Relaxed surfaces of InAlO3 (R-3)

Miller indices refer to the conventional cell with roughly a = 5.1 Å, c = 14.0 Å. A slab's termination, or an adsorbate's site, needn't be the most stable one. Unless it was free, the lattice is the bulk crystal's, which may come from another functional.

A (0001) slab with OH added as an adsorbate (4 Al, 1 H, 4 In and 13 O atoms, net moment 1 μB), relaxed in r2SCAN with the first 11 atoms held:
22
Lattice="5.0956 0 0 -2.5478 4.4129 0 0 0 22.8307" pbc="T T F"
In 0 0 6.459
O 1.966 0.027 6.734
O 4.089 1.689 6.734
O 1.588 2.697 6.734
Al 0 2.942 7.639
Al 2.548 1.471 7.829
O 0.876 1.645 8.846
O -1.561 2.832 8.846
O 0.685 4.349 8.846
In 0 0 9.829
In 0 2.942 10.502
O 1.581 0.136 11.426
O 4.23 1.263 11.431
O 1.89 3.001 11.477
Al 2.571 1.473 12.462
Al -2.41 4.366 12.676
O 3.494 0.042 13.39
O 3.273 2.837 13.523
O 1.032 1.245 13.566
In 0.023 2.809 14.403
O 0.431 3.321 16.293
H -0.305 3.767 16.726

A (0001) slab (4 Al, 4 In and 12 O atoms), relaxed in r2SCAN with the first 11 atoms held:
20
Lattice="5.0956 0 0 -2.5478 4.4129 0 0 0 22.8307" pbc="T T F"
In 0 0 6.459
O 1.966 0.027 6.734
O 4.089 1.689 6.734
O 1.588 2.697 6.734
Al 0 2.942 7.639
Al 2.548 1.471 7.829
O 0.876 1.645 8.846
O -1.561 2.832 8.846
O 0.685 4.349 8.846
In 0 0 9.829
In 0 2.942 10.502
O 1.561 0.11 11.484
O 4.219 1.296 11.485
O 1.863 3.005 11.485
Al 2.548 1.47 12.504
Al 2.548 4.412 12.692
O 3.507 0.242 13.597
O 1.006 1.251 13.599
O 3.131 2.914 13.597
In 0.001 2.939 13.872

A (0001) slab (4 Al, 4 In and 12 O atoms), relaxed in HSE06+D4 with the first 11 atoms held:
20
Lattice="5.0956 0 0 -2.5478 4.4129 0 0 0 22.8307" pbc="T T F"
In 0 0 6.459
O 1.966 0.027 6.734
O 4.089 1.689 6.734
O 1.588 2.697 6.734
Al 0 2.942 7.639
Al 2.548 1.471 7.829
O 0.876 1.645 8.846
O -1.561 2.832 8.846
O 0.685 4.349 8.846
In 0 0 9.829
In 0 2.942 10.502
O 1.561 0.107 11.465
O 4.222 1.298 11.465
O 1.861 3.008 11.465
Al 2.548 1.471 12.475
Al 0 0 12.67
O 3.503 0.239 13.564
O 1.003 1.259 13.564
O 3.137 2.915 13.564
In 0 2.942 13.821

A (0001) slab with OH added as an adsorbate (4 Al, 1 H, 4 In and 13 O atoms, net moment 1 μB), relaxed in HSE06+D4 with the first 11 atoms held:
22
Lattice="5.0956 0 0 -2.5478 4.4129 0 0 0 22.8307" pbc="T T F"
In 0 0 6.459
O 1.966 0.027 6.734
O 4.089 1.689 6.734
O 1.588 2.697 6.734
Al 0 2.942 7.639
Al 2.548 1.471 7.829
O 0.876 1.645 8.846
O -1.561 2.832 8.846
O 0.685 4.349 8.846
In 0 0 9.829
In 0 2.942 10.502
O 1.603 0.146 11.407
O 4.241 1.265 11.42
O 1.885 3.032 11.477
Al 2.57 1.5 12.404
Al -2.366 4.365 12.639
O 3.512 0.017 13.384
O 1.049 1.247 13.535
O 3.303 2.829 13.484
In 0.011 2.754 14.422
O 0.426 3.21 16.294
H -0.324 3.563 16.776
